Relaxed structures: AlP0.5Sb0.5/AlSb on InAs0.5P0.5(001)

Each layer is strained to the substrate's lattice, and an alloy is one quasirandom cell.

Bulk AlP0.5Sb0.5, strained in its (001) plane (AlP0.5Sb0.5), relaxed in r2SCAN+rVV10:
{"group": "C2", "cell": {"a": 11.972, "b": 11.972, "c": 11.206, "beta": 90.0}, "sites": [["Al", "2a", 0, 0.2471, 0], ["Al", "2a", 0, 0.771, 0], ["Al", "2b", 0, 0.2309, 0.5], ["Al", "2b", 0, 0.7494, 0.5], ["Al", "4c", 0.0072, 0.0098, 0.7653], ["Al", "4c", 0.0116, 0.4877, 0.7656], ["Al", "4c", 0.2298, 0.2497, 0.7522], ["Al", "4c", 0.2377, 0.0107, 0.5153], ["Al", "4c", 0.2404, 0.992, 0.0113], ["Al", "4c", 0.2487, 0.2507, 0.2212], ["P", "4c", 0.1168, 0.1256, 0.6341], ["P", "4c", 0.12, 0.1248, 0.1167], ["P", "4c", 0.1251, 0.8818, 0.8825], ["P", "4c", 0.1261, 0.368, 0.8848], ["Sb", "4c", 0.1255, 0.3702, 0.3687], ["Sb", "4c", 0.1261, 0.88, 0.3673], ["Sb", "4c", 0.1285, 0.6253, 0.1187], ["Sb", "4c", 0.1322, 0.6243, 0.6327]]}

Bulk AlSb, strained in its (001) plane (AlSb), relaxed in r2SCAN+rVV10:
{"group": "I-4m2", "cell": {"a": 4.233, "c": 6.338}, "sites": [["Al", "2a", 0, 0, 0], ["Sb", "2d", 0, 0.5, 0.75]]}

A superlattice of the two layers (48 Al, 14 P and 34 Sb atoms), relaxed in r2SCAN:
96
Lattice="8.4655 0 0 0 8.4655 0 0 0 35.8229" pbc="T T T"
Al 8.316 4.197 0.749
Al 4.4 4.235 0.8
Al 4.239 0.001 0.898
Al 8.454 0.036 0.853
P 6.371 0.02 2.144
P 2.087 0.03 2.152
Sb 2.102 4.219 2.188
P 6.382 4.208 2.173
Al 6.466 6.367 3.381
Al 6.368 2.09 3.465
Al 1.967 6.53 3.525
Al 2.105 1.953 3.603
P 4.285 2.043 4.794
P 8.42 2.067 4.795
P 8.402 6.41 4.811
Sb 4.263 6.385 4.884
Al 8.447 4.226 5.994
Al 8.318 0.023 6.148
Al 4.24 4.02 6.157
Al 4.408 0.179 6.312
P 6.417 0.078 7.639
Sb 2.079 0.056 7.659
Sb 2.058 4.163 7.654
Sb 6.398 4.192 7.667
Al 6.363 6.547 8.981
Al 6.513 1.953 9.157
Al 2.121 6.345 9.156
Al 1.919 2.103 9.331
Sb 4.274 2.069 10.647
P 8.388 2.049 10.672
Sb 4.303 6.409 10.657
Sb 8.41 6.388 10.654
Al 8.286 4.058 12.001
Al 8.443 0.149 12.165
Al 4.447 4.228 12.156
Al 4.24 0.018 12.319
Sb 2.08 4.203 13.427
P 6.399 0.044 13.518
P 2.056 0.064 13.502
P 6.423 4.182 13.52
Al 6.516 6.361 14.712
Al 1.93 6.499 14.787
Al 2.102 2.002 14.934
Al 6.373 2.096 14.853
P 4.257 2.085 16.143
Sb 4.245 6.365 16.121
P 8.447 2.094 16.172
P 8.436 6.379 16.165
Al 0 4.222 17.421
Al 8.43 0.012 17.461
Al 4.231 4.073 17.514
Al 4.267 0.149 17.564
Sb 2.089 0.023 19.07
Sb 6.378 0.025 19.134
Sb 2.09 4.204 19.066
Sb 6.374 4.207 19.068
Al 2.119 6.347 20.642
Al 2.08 2.113 20.694
Al 6.384 2.132 20.716
Al 6.347 6.333 20.663
Sb 0.005 2.12 22.329
Sb 4.226 2.12 22.263
Sb 0.005 6.343 22.257
Sb 4.228 6.344 22.258
Al 0.003 4.249 23.889
Al 4.23 4.233 23.867
Al 0 8.447 23.883
Al 4.232 8.464 23.861
Sb 2.122 4.237 25.472
Sb 6.344 4.236 25.474
Sb 2.121 8.46 25.472
Sb 6.344 8.46 25.473
Al 2.117 2.12 27.065
Al 6.349 2.116 27.072
Al 2.118 6.345 27.07
Al 6.347 6.348 27.077
Sb 0.005 2.122 28.67
Sb 4.228 2.122 28.669
Sb 0.005 6.343 28.671
Sb 4.228 6.342 28.665
Al 0.021 0 30.26
Al 4.233 4.237 30.275
Al 8.464 4.233 30.283
Al 4.213 8.459 30.25
Sb 6.344 8.459 31.807
Sb 2.121 4.239 31.882
Sb 6.343 4.239 31.881
Sb 2.124 8.458 31.886
Al 6.328 2.078 33.422
Al 6.351 6.389 33.447
Al 2.135 2.12 33.475
Al 2.118 6.344 33.502
Sb 8.44 2.085 34.999
Sb 4.258 2.092 35.073
Sb 4.261 6.377 35.075
Sb 8.441 6.376 35.07
